Relaxed structures from a DFT study of Au on Si's site at the Frank partial of interstitial type in Si (Fd-3m)

They can include metastable forms and reference structures, such as a clean host or a free molecule. Learned potentials proposed many of the starting structures, and made any amorphous part.

The defect in the dipole's cell (AuSi623, charge -1), relaxed in r2SCAN:
624
Lattice="20.0514 -20.3168 -0.0005 20.2121 20.3168 -0.0013 0 0 15.3992" pbc="T T T"
Si 25.356 -12.398 0.017
Si 18.649 -9.76 0.017
Si 14.121 -9.156 0.005
Si 20.898 -9.013 0.035
Si 14.141 -6.766 0.042
Si 25.574 6.8 0.035
Si 18.801 9.019 0.035
Si 25.581 9.19 -0.001
Si 21.049 9.772 0.014
Si 14.331 12.399 0.022
Si 25.372 -10.056 0.052
Si 27.657 -9.53 0.094
Si 27.652 -7.15 0.107
Si 20.93 -6.663 0.071
Si 29.911 -6.562 0.121
Si 23.209 -5.979 0.087
Si 16.377 -5.895 0.064
Si 23.269 -3.605 0.119
Si 16.396 -3.515 0.112
Si 25.556 -2.897 0.134
Si 11.804 -2.811 0.118
Si 18.677 -2.736 0.117
Si 25.732 -0.498 0.145
Si 21.062 2.75 0.113
Si 27.934 2.883 0.094
Si 23.343 3.529 0.099
Si 16.462 3.601 0.131
Si 23.343 5.912 0.055
Si 16.502 5.978 0.093
Si 9.779 6.556 0.127
Si 18.781 6.668 0.071
Si 12.044 7.136 0.113
Si 12.039 9.517 0.096
Si 14.322 10.054 0.055
Si 29.923 -4.167 0.176
Si 18.74 -0.364 0.179
Si 21.025 0.376 0.17
Si 14.174 2.892 0.161
Si 9.759 4.16 0.173
Si 14.184 0.471 0.273
Si 11.92 -0.295 0.424
Au 28.031 0.396 0.446
Si 8.292 -1.336 1.474
Si 6.004 -1.134 1.601
Si 33.675 1.156 1.647
Si 31.398 1.395 1.565
Si 35.793 -1.942 1.746
Si 33.675 -1.109 1.68
Si 5.946 1.127 1.657
Si 3.835 1.955 1.744
Si 37.791 1.979 1.744
Si 22.071 18.353 1.737
Si 19.728 -19.146 1.758
Si 17.551 -15.995 1.844
Si 6.383 -4.761 1.842
Si 8.503 -3.63 1.841
Si 31.176 3.693 1.844
Si 22.122 16.012 1.838
Si 19.921 19.16 1.758
Si 24.114 -16.063 1.872
Si 19.747 -15.205 1.86
Si 26.442 -13.255 1.942
Si 13.083 -13.195 1.875
Si 19.751 -12.874 1.9
Si 15.265 -12.224 1.893
Si 21.986 -12.147 1.919
Si 15.278 -9.867 1.927
Si 10.811 -9.563 1.895
Si 17.506 -9.013 1.946
Si 10.859 -7.186 1.89
Si 33.32 -4.732 1.908
Si 35.614 -4.246 1.876
Si 6.36 4.737 1.898
Si 33.301 4.797 1.851
Si 28.841 7.235 1.892
Si 22.199 9.032 1.941
Si 28.888 9.609 1.895
Si 24.424 9.898 1.922
Si 17.702 12.155 1.919
Si 24.429 12.254 1.887
Si 19.936 12.885 1.897
Si 26.613 13.231 1.867
Si 13.247 13.258 1.947
Si 19.929 15.217 1.857
Si 28.741 -10.447 2.024
Si 22.012 -9.812 1.957
Si 24.288 -9.186 1.979
Si 30.998 -7.502 2.032
Si 24.316 -6.823 2.011
Si 17.53 -6.651 1.984
Si 26.596 -6.202 2.035
Si 12.982 -6.027 1.97
Si 19.794 -5.876 1.998
Si 12.974 -3.592 2.033
Si 19.839 -3.511 2.035
Si 22.134 -2.784 2.042
Si 15.238 -2.735 2.043
Si 24.529 2.753 2.015
Si 19.902 3.527 2.032
Si 26.769 3.656 2
Si 19.927 5.892 1.997
Si 26.721 6.076 1.978
Si 13.112 6.202 2.041
Si 22.189 6.669 1.976
Si 15.392 6.824 2.014
Si 8.695 7.491 2.036
Si 15.411 9.188 1.981
Si 17.686 9.818 1.957
Si 10.956 10.437 2.023
Si 26.65 -3.796 2.062
Si 22.232 -0.406 2.067
Si 24.551 0.345 2.069
Si 17.591 0.421 2.109
Si 17.611 2.797 2.056
Si 10.794 3.153 2.132
Si 13.075 3.796 2.076
Si 28.932 -3.169 2.174
Si 15.32 -0.34 2.169
Si 10.876 0.716 2.425
Si 28.883 -0.762 2.452
Si 8.82 -0.067 3.337
Si 30.871 0.064 3.404
Si 5.023 -1.922 3.548
Si 32.552 -1.58 3.643
Si 7.144 1.596 3.579
Si 34.656 1.942 3.589
Si 20.744 -18.344 3.689
Si 2.866 -1.156 3.653
Si 36.811 -1.144 3.671
Si 2.831 1.156 3.669
Si 36.805 1.17 3.67
Si 18.902 18.356 3.685
Si 20.824 -16.002 3.78
Si 23.042 -15.266 3.8
Si 16.46 -15.226 3.776
Si 23.076 -12.952 3.841
Si 16.431 -12.904 3.814
Si 18.643 -12.098 3.829
Si 11.958 -10.225 3.821
Si 9.709 -6.532 3.805
Si 5.177 -4.21 3.758
Si 9.728 -4.143 3.789
Si 32.249 -3.872 3.835
Si 7.444 3.879 3.82
Si 29.962 4.184 3.795
Si 34.504 4.235 3.765
Si 29.987 6.572 3.808
Si 32.123 7.728 3.803
Si 27.74 10.264 3.82
Si 21.049 12.114 3.825
Si 27.783 12.626 3.798
Si 23.26 12.927 3.808
Si 16.611 12.958 3.842
Si 23.22 15.248 3.768
Si 16.637 15.273 3.802
Si 18.852 16.013 3.779
Si 25.357 -12.397 3.867
Si 25.374 -10.054 3.902
Si 18.652 -9.757 3.867
Si 27.659 -9.525 3.945
Si 14.12 -9.16 3.855
Si 20.901 -9.009 3.885
Si 14.141 -6.768 3.891
Si 20.932 -6.658 3.921
Si 23.211 -5.969 3.937
Si 16.377 -5.895 3.912
Si 27.908 2.824 3.941
Si 23.347 3.523 3.933
Si 23.342 5.91 3.902
Si 16.502 5.978 3.941
Si 18.781 6.668 3.918
Si 25.565 6.814 3.891
Si 18.801 9.02 3.884
Si 25.577 9.2 3.856
Si 12.04 9.517 3.946
Si 21.048 9.772 3.862
Si 14.323 10.053 3.905
Si 14.333 12.397 3.871
Si 27.661 -7.144 3.957
Si 29.932 -6.585 3.986
Si 29.945 -4.201 4.036
Si 23.266 -3.593 3.97
Si 16.397 -3.515 3.959
Si 25.552 -2.884 3.99
Si 11.804 -2.811 3.968
Si 18.679 -2.736 3.962
Si 18.755 -0.364 4.013
Si 21.049 0.375 3.991
Si 21.066 2.749 3.955
Si 14.174 2.891 4.009
Si 16.462 3.601 3.978
Si 9.758 4.16 4.023
Si 9.778 6.556 3.976
Si 12.044 7.136 3.962
Si 25.58 -0.459 4.082
Si 14.183 0.471 4.12
Si 11.92 -0.296 4.272
Si 27.845 0.284 4.267
Si 8.288 -1.335 5.325
Si 31.407 1.352 5.36
Si 5.998 -1.133 5.453
Si 5.94 1.127 5.51
Si 33.688 1.15 5.497
Si 19.738 -19.146 5.616
Si 35.851 -1.948 5.617
Si 33.75 -1.111 5.564
Si 3.827 1.954 5.598
Si 37.805 1.98 5.605
Si 22.068 18.354 5.587
Si 19.917 19.159 5.61
Si 24.112 -16.064 5.722
Si 17.555 -15.994 5.696
Si 19.75 -15.204 5.711
Si 13.081 -13.204 5.723
Si 15.264 -12.229 5.743
Si 10.81 -9.567 5.744
Si 10.858 -7.189 5.738
Si 6.381 -4.758 5.694
Si 35.624 -4.249 5.729
Si 8.502 -3.629 5.691
Si 31.19 3.654 5.691
Si 6.358 4.736 5.748
Si 33.305 4.786 5.701
Si 28.84 7.224 5.74
Si 28.887 9.602 5.742
Si 24.426 12.259 5.74
Si 19.936 12.886 5.747
Si 26.61 13.234 5.718
Si 19.93 15.217 5.708
Si 22.122 16.014 5.688
Si 26.441 -13.256 5.791
Si 19.753 -12.873 5.75
Si 21.988 -12.146 5.769
Si 15.276 -9.872 5.777
Si 22.013 -9.81 5.807
Si 24.288 -9.184 5.828
Si 17.504 -9.017 5.795
Si 17.526 -6.655 5.833
Si 12.982 -6.029 5.819
Si 19.788 -5.881 5.848
Si 33.331 -4.735 5.755
Si 19.924 5.891 5.845
Si 26.722 6.053 5.811
Si 22.186 6.667 5.823
Si 22.197 9.032 5.79
Si 15.412 9.186 5.831
Si 17.686 9.818 5.806
Si 24.42 9.904 5.775
Si 17.703 12.154 5.769
Si 13.253 13.255 5.799
Si 28.742 -10.448 5.873
Si 31.007 -7.516 5.892
Si 24.315 -6.82 5.859
Si 26.595 -6.203 5.882
Si 26.635 -3.793 5.911
Si 12.974 -3.592 5.881
Si 19.827 -3.516 5.885
Si 22.116 -2.787 5.895
Si 15.238 -2.736 5.891
Si 22.152 -0.409 5.943
Si 17.595 0.42 5.947
Si 17.61 2.797 5.902
Si 24.486 2.75 5.876
Si 19.9 3.526 5.877
Si 26.745 3.61 5.859
Si 13.076 3.794 5.925
Si 13.113 6.2 5.889
Si 15.393 6.822 5.864
Si 8.694 7.49 5.886
Si 10.96 10.427 5.88
Si 28.912 -3.15 5.975
Si 15.323 -0.341 6.011
Si 24.421 0.351 5.973
Si 10.795 3.152 5.981
Si 28.824 -0.704 6.281
Si 10.878 0.715 6.274
Si 8.823 -0.066 7.184
Si 30.859 0.083 7.219
Si 5.015 -1.92 7.401
Si 7.147 1.596 7.426
Si 34.65 1.943 7.443
Si 32.53 -1.582 7.471
Si 2.856 -1.157 7.509
Si 36.836 -1.142 7.544
Si 2.826 1.155 7.527
Si 36.801 1.172 7.524
Si 20.737 -18.345 7.552
Si 20.823 -16.003 7.633
Si 16.462 -15.227 7.628
Si 5.175 -4.208 7.609
Si 9.728 -4.144 7.638
Si 29.968 4.171 7.638
Si 34.506 4.235 7.619
Si 27.784 12.623 7.646
Si 23.217 15.253 7.62
Si 18.855 16.013 7.632
Si 18.92 18.356 7.55
Si 23.042 -15.266 7.65
Si 23.076 -12.952 7.691
Si 16.43 -12.905 7.664
Si 25.356 -12.397 7.717
Si 18.642 -12.099 7.679
Si 11.956 -10.229 7.669
Si 18.651 -9.758 7.717
Si 14.118 -9.163 7.704
Si 20.899 -9.011 7.734
Si 14.138 -6.771 7.741
Si 9.709 -6.534 7.653
Si 32.247 -3.874 7.675
Si 7.444 3.879 7.669
Si 29.987 6.563 7.653
Si 25.566 6.794 7.732
Si 32.122 7.724 7.65
Si 18.799 9.019 7.734
Si 25.579 9.188 7.698
Si 21.047 9.772 7.712
Si 27.74 10.259 7.667
Si 21.047 12.114 7.676
Si 14.338 12.395 7.722
Si 23.255 12.933 7.658
Si 16.615 12.956 7.695
Si 16.641 15.271 7.656
Si 25.374 -10.054 7.751
Si 27.659 -9.527 7.793
Si 27.657 -7.145 7.804
Si 20.928 -6.66 7.77
Si 29.921 -6.566 7.822
Si 23.207 -5.972 7.786
Si 16.373 -5.898 7.762
Si 23.252 -3.595 7.82
Si 16.39 -3.518 7.809
Si 25.537 -2.886 7.841
Si 11.805 -2.811 7.817
Si 18.669 -2.739 7.814
Si 21.047 2.75 7.81
Si 27.895 2.833 7.807
Si 23.324 3.532 7.794
Si 16.463 3.6 7.827
Si 23.334 5.914 7.753
Si 16.501 5.977 7.791
Si 9.779 6.554 7.825
Si 18.78 6.667 7.768
Si 12.046 7.129 7.813
Si 12.044 9.507 7.797
Si 14.325 10.051 7.756
Si 29.935 -4.168 7.863
Si 25.528 -0.461 7.938
Si 18.721 -0.366 7.871
Si 20.994 0.377 7.857
Si 14.175 2.891 7.858
Si 9.758 4.158 7.872
Si 14.188 0.47 7.968
Si 11.923 -0.296 8.12
Si 27.785 0.31 8.114
Si 8.292 -1.336 9.171
Si 31.372 1.354 9.208
Si 6.003 -1.133 9.3
Si 33.657 1.151 9.341
Si 33.713 -1.111 9.41
Si 5.948 1.127 9.358
Si 3.837 1.954 9.447
Si 19.717 -19.146 9.477
Si 17.551 -15.997 9.55
Si 6.382 -4.759 9.541
Si 8.503 -3.63 9.539
Si 35.823 -1.943 9.466
Si 37.776 1.976 9.473
Si 31.183 3.656 9.545
Si 22.121 16.014 9.542
Si 22.064 18.355 9.45
Si 19.912 19.16 9.48
Si 24.114 -16.063 9.572
Si 19.747 -15.207 9.562
Si 26.442 -13.257 9.64
Si 13.079 -13.205 9.573
Si 19.75 -12.875 9.601
Si 15.262 -12.231 9.592
Si 21.985 -12.148 9.619
Si 15.274 -9.873 9.626
Si 10.809 -9.569 9.592
Si 17.502 -9.019 9.645
Si 10.857 -7.19 9.587
Si 33.326 -4.735 9.602
Si 35.619 -4.247 9.577
Si 6.359 4.736 9.597
Si 33.302 4.785 9.551
Si 28.84 7.218 9.588
Si 22.196 9.033 9.64
Si 28.887 9.598 9.589
Si 24.419 9.904 9.615
Si 17.703 12.154 9.624
Si 24.426 12.259 9.582
Si 19.936 12.885 9.6
Si 26.611 13.234 9.565
Si 13.251 13.255 9.645
Si 19.929 15.218 9.562
Si 28.742 -10.45 9.721
Si 22.01 -9.813 9.656
Si 24.286 -9.188 9.677
Si 31.004 -7.513 9.725
Si 24.309 -6.825 9.708
Si 17.523 -6.657 9.683
Si 26.589 -6.21 9.731
Si 12.981 -6.03 9.669
Si 19.785 -5.884 9.698
Si 12.973 -3.593 9.732
Si 19.819 -3.52 9.736
Si 22.106 -2.79 9.748
Si 15.236 -2.736 9.743
Si 24.471 2.751 9.728
Si 19.896 3.527 9.735
Si 26.729 3.616 9.721
Si 19.922 5.892 9.697
Si 26.717 6.057 9.663
Si 13.113 6.199 9.742
Si 22.184 6.669 9.677
Si 15.393 6.822 9.715
Si 8.695 7.489 9.735
Si 15.412 9.186 9.683
Si 17.686 9.817 9.659
Si 10.959 10.428 9.72
Si 26.623 -3.802 9.758
Si 28.899 -3.16 9.816
Si 22.12 -0.412 9.791
Si 17.584 0.42 9.81
Si 24.376 0.351 9.82
Si 17.607 2.797 9.757
Si 10.796 3.152 9.831
Si 13.077 3.793 9.776
Si 15.315 -0.341 9.868
Si 28.811 -0.715 10.09
Si 10.881 0.714 10.123
Si 8.825 -0.068 11.034
Si 30.821 0.089 11.072
Si 5.027 -1.923 11.249
Si 32.495 -1.58 11.325
Si 7.151 1.596 11.277
Si 34.577 1.928 11.321
Si 20.748 -18.344 11.394
Si 2.871 -1.156 11.358
Si 36.785 -1.144 11.409
Si 2.836 1.156 11.372
Si 36.746 1.17 11.386
Si 18.882 18.359 11.409
Si 20.825 -16.002 11.482
Si 23.042 -15.266 11.5
Si 16.453 -15.233 11.478
Si 23.075 -12.954 11.541
Si 16.424 -12.91 11.514
Si 18.638 -12.103 11.529
Si 11.956 -10.227 11.519
Si 9.709 -6.533 11.502
Si 5.178 -4.211 11.458
Si 9.729 -4.144 11.487
Si 32.239 -3.877 11.522
Si 7.445 3.88 11.519
Si 29.961 4.168 11.491
Si 34.494 4.228 11.474
Si 29.987 6.563 11.505
Si 32.121 7.725 11.499
Si 25.575 9.201 11.541
Si 27.74 10.263 11.513
Si 21.049 12.113 11.526
Si 27.784 12.625 11.493
Si 23.261 12.926 11.508
Si 16.609 12.96 11.546
Si 23.221 15.247 11.469
Si 16.633 15.276 11.508
Si 18.848 16.014 11.483
Si 25.355 -12.4 11.566
Si 25.371 -10.058 11.6
Si 18.648 -9.762 11.567
Si 27.657 -9.535 11.641
Si 14.118 -9.162 11.554
Si 20.896 -9.015 11.584
Si 27.654 -7.157 11.65
Si 14.138 -6.77 11.591
Si 20.923 -6.664 11.62
Si 23.202 -5.979 11.636
Si 16.374 -5.898 11.613
Si 23.336 5.914 11.605
Si 16.501 5.977 11.643
Si 18.781 6.667 11.621
Si 25.56 6.816 11.577
Si 18.801 9.019 11.585
Si 12.039 9.517 11.646
Si 21.048 9.772 11.564
Si 14.322 10.054 11.606
Si 14.331 12.399 11.574
Si 29.921 -6.589 11.659
Si 29.932 -4.204 11.688
Si 23.246 -3.604 11.67
Si 16.392 -3.518 11.661
Si 25.529 -2.901 11.69
Si 11.804 -2.811 11.667
Si 18.671 -2.738 11.667
Si 18.726 -0.365 11.728
Si 21.004 0.376 11.723
Si 21.052 2.75 11.664
Si 27.876 2.842 11.666
Si 14.174 2.891 11.711
Si 23.332 3.53 11.658
Si 16.461 3.601 11.681
Si 9.759 4.16 11.722
Si 9.779 6.556 11.676
Si 12.044 7.136 11.662
Si 25.477 -0.477 11.764
Si 14.185 0.47 11.823
Si 27.717 0.297 11.889
Si 11.921 -0.296 11.973
Si 8.295 -1.336 13.023
Si 31.243 1.321 13.123
Si 6.007 -1.134 13.151
Si 5.949 1.127 13.208
Si 33.554 1.146 13.223
Si 19.729 -19.147 13.311
Si 35.752 -1.931 13.335
Si 33.617 -1.112 13.303
Si 3.838 1.955 13.295
Si 37.792 1.978 13.3
Si 22.072 18.352 13.289
Si 19.922 19.159 13.314
Si 24.115 -16.063 13.422
Si 17.551 -15.997 13.396
Si 19.747 -15.206 13.411
Si 13.073 -13.205 13.424
Si 19.75 -12.875 13.45
Si 15.258 -12.231 13.442
Si 10.811 -9.564 13.442
Si 10.858 -7.187 13.437
Si 6.384 -4.761 13.392
Si 35.607 -4.241 13.428
Si 8.504 -3.631 13.39
Si 31.157 3.655 13.411
Si 6.36 4.736 13.447
Si 33.285 4.783 13.398
Si 28.842 7.232 13.436
Si 28.887 9.606 13.436
Si 24.429 12.254 13.436
Si 19.936 12.885 13.448
Si 26.613 13.231 13.416
Si 19.928 15.217 13.409
Si 22.123 16.011 13.389
Si 26.442 -13.256 13.491
Si 21.985 -12.149 13.468
Si 15.273 -9.873 13.476
Si 22.009 -9.814 13.506
Si 24.285 -9.191 13.527
Si 17.502 -9.018 13.495
Si 17.525 -6.655 13.534
Si 12.982 -6.028 13.519
Si 19.788 -5.882 13.549
Si 33.315 -4.729 13.457
Si 19.925 5.892 13.548
Si 26.715 6.079 13.494
Si 22.187 6.67 13.529
Si 22.198 9.033 13.491
Si 15.411 9.188 13.532
Si 17.686 9.818 13.508
Si 24.424 9.898 13.471
Si 17.702 12.154 13.471
Si 13.243 13.259 13.498
Si 28.74 -10.449 13.572
Si 30.995 -7.503 13.584
Si 24.308 -6.829 13.557
Si 26.591 -6.224 13.576
Si 26.625 -3.822 13.605
Si 12.974 -3.592 13.582
Si 19.828 -3.517 13.587
Si 28.921 -3.191 13.629
Si 22.119 -2.788 13.603
Si 15.237 -2.736 13.594
Si 17.609 2.797 13.608
Si 24.507 2.751 13.583
Si 19.899 3.527 13.587
Si 26.753 3.663 13.591
Si 13.076 3.795 13.626
Si 13.112 6.202 13.591
Si 15.392 6.824 13.565
Si 8.695 7.49 13.585
Si 10.955 10.436 13.574
Si 22.161 -0.409 13.651
Si 15.318 -0.341 13.72
Si 24.438 0.341 13.704
Si 17.589 0.421 13.664
Si 10.795 3.153 13.682
Si 28.624 -0.788 13.84
Si 10.88 0.716 13.975
Si 8.825 -0.067 14.885
Si 5.025 -1.923 15.097
Si 30.593 0.133 15.057
Si 7.15 1.596 15.127
Si 34.618 1.941 15.125
Si 20.746 -18.344 15.238
Si 32.356 -1.558 15.208
Si 2.869 -1.157 15.203
Si 36.812 -1.142 15.231
Si 2.834 1.155 15.219
Si 36.776 1.172 15.209
Si 18.902 18.356 15.24
Si 20.825 -16.002 15.33
Si 23.043 -15.266 15.349
Si 16.454 -15.229 15.325
Si 5.178 -4.211 15.307
Si 9.729 -4.145 15.338
Si 29.941 4.23 15.346
Si 34.494 4.235 15.314
Si 27.785 12.622 15.345
Si 23.221 15.247 15.318
Si 18.848 16.013 15.329
Si 23.076 -12.953 15.39
Si 16.426 -12.907 15.363
Si 18.639 -12.101 15.378
Si 11.96 -10.215 15.369
Si 9.709 -6.534 15.353
Si 32.231 -3.871 15.382
Si 7.445 3.88 15.369
Si 29.999 6.597 15.356
Si 32.128 7.743 15.352
Si 27.743 10.259 15.366
Si 21.049 12.113 15.375
Si 23.26 12.926 15.358
Si 16.61 12.96 15.392
Si 16.632 15.275 15.352
